Relaxed structures: GaAs/Al0.625Ga0.375As0.5P0.5 on GaAs(001)

Each layer is strained to the substrate's lattice, and an alloy is one quasirandom cell.

Bulk Al0.625Ga0.375As0.5P0.5, strained in its (001) plane (10 Al, 8 As, 6 Ga and 8 P atoms), relaxed in r2SCAN+rVV10:
32
Lattice="7.9917 0 0 0 7.9917 0 0 0 10.9239" pbc="T T T"
Al 7.991 0.053 0.634
Ga 3.997 0.003 0.685
Ga 7.94 3.946 0.689
Al 4.046 3.99 0.731
As 1.979 0.013 2.072
As 6.011 0.014 2.07
As 1.983 3.986 2.073
P 6.008 3.981 2.075
Ga 6.044 5.946 3.418
Ga 1.995 1.999 3.503
Ga 5.998 2.045 3.462
Al 1.947 5.995 3.467
P 4.011 2.013 4.804
P 7.978 2.009 4.805
As 4.01 5.98 4.805
P 7.976 5.981 4.807
Ga 7.942 0.004 6.101
Al 4.048 0.051 6.141
Al 7.986 3.992 6.143
Al 4.001 3.947 6.184
As 1.985 0.014 7.489
P 6.008 0.015 7.49
P 1.985 3.979 7.479
P 6.007 3.98 7.485
Al 6.043 2.001 8.827
Al 1.994 5.941 8.827
Al 5.998 5.99 8.782
Al 1.947 2.049 8.871
As 4.01 2.014 10.212
P 7.976 2.016 10.215
As 4.011 5.976 10.217
As 7.977 5.98 10.219

A superlattice of the two layers (13 Al, 36 As, 35 Ga and 12 P atoms), relaxed in r2SCAN:
96
Lattice="7.9917 0 0 0 7.9917 0 0 0 33.3385" pbc="T T T"
Ga 4.008 0.037 0.709
Ga 7.981 0.003 0.687
Ga 3.998 3.958 0.725
Ga 7.99 3.992 0.697
As 1.993 0.006 2.103
As 6 0.008 2.123
As 1.991 3.99 2.121
As 6.001 3.989 2.125
Ga 1.99 1.995 3.533
Ga 6.002 1.998 3.539
Ga 1.998 5.997 3.521
Ga 5.994 5.994 3.527
As 3.995 1.997 4.942
As 0.001 5.996 4.941
As 3.995 5.996 4.94
As 0.002 1.997 4.956
Ga 3.996 0 6.358
Ga 0.001 3.999 6.361
Ga 3.995 3.997 6.356
Ga 0.001 7.989 6.362
As 1.999 0 7.773
As 5.993 0 7.773
As 1.999 3.997 7.773
As 5.993 3.998 7.773
Ga 1.998 1.998 9.186
Ga 5.994 1.997 9.187
Ga 1.998 5.995 9.187
Ga 5.993 5.996 9.188
As 0.001 1.997 10.6
As 3.994 1.997 10.599
As 0.001 5.996 10.599
As 3.994 5.997 10.597
Ga 0.004 0.001 12.016
Ga 0 3.997 12.009
Ga 3.996 3.998 12.004
Ga 3.992 7.991 12.014
As 2.001 3.999 13.418
As 5.991 3.999 13.416
As 1.999 7.99 13.439
As 5.993 7.99 13.419
Ga 2.006 2.009 14.837
Ga 5.987 1.999 14.822
Ga 1.998 5.983 14.85
Ga 5.994 5.994 14.833
As 7.984 2.005 16.232
As 4.005 2.01 16.257
As 4.004 5.982 16.26
As 7.984 5.987 16.258
Al 0 0.014 17.639
Ga 3.998 0.001 17.654
Al 4.038 3.995 17.694
Ga 7.949 3.981 17.671
P 6.003 3.989 19.043
As 1.989 0.007 19.058
As 6.003 0.008 19.054
As 1.99 3.992 19.056
Ga 5.998 2.049 20.434
Ga 6.036 5.944 20.405
Ga 1.996 2.001 20.483
Al 1.956 5.994 20.456
P 4.013 2.014 21.784
P 7.977 2.011 21.782
As 4.01 5.978 21.8
P 7.976 5.98 21.785
Ga 7.941 0.004 23.082
Al 4.048 0.052 23.124
Al 7.985 3.991 23.123
Al 4.001 3.944 23.169
As 1.985 0.013 24.471
P 6.008 0.015 24.471
P 1.983 3.978 24.46
P 6.008 3.979 24.466
Al 6.043 2.001 25.806
Al 1.994 5.939 25.807
Al 5.998 5.99 25.762
Al 1.947 2.048 25.852
As 4.011 2.014 27.192
P 7.975 2.014 27.191
As 4.012 5.973 27.196
As 7.976 5.978 27.198
Al 7.99 0.053 28.533
Ga 3.996 0.002 28.587
Ga 7.937 3.942 28.591
Al 4.049 3.989 28.636
As 1.976 0.015 29.971
As 6.013 0.016 29.97
As 1.983 3.981 29.97
P 6.009 3.978 29.988
Ga 6.051 5.952 31.321
Ga 1.996 2.001 31.407
Ga 5.996 2.037 31.375
Al 1.937 5.991 31.354
P 4.004 2.006 32.707
P 7.984 2.004 32.71
As 4.002 5.985 32.681
P 7.982 5.987 32.709
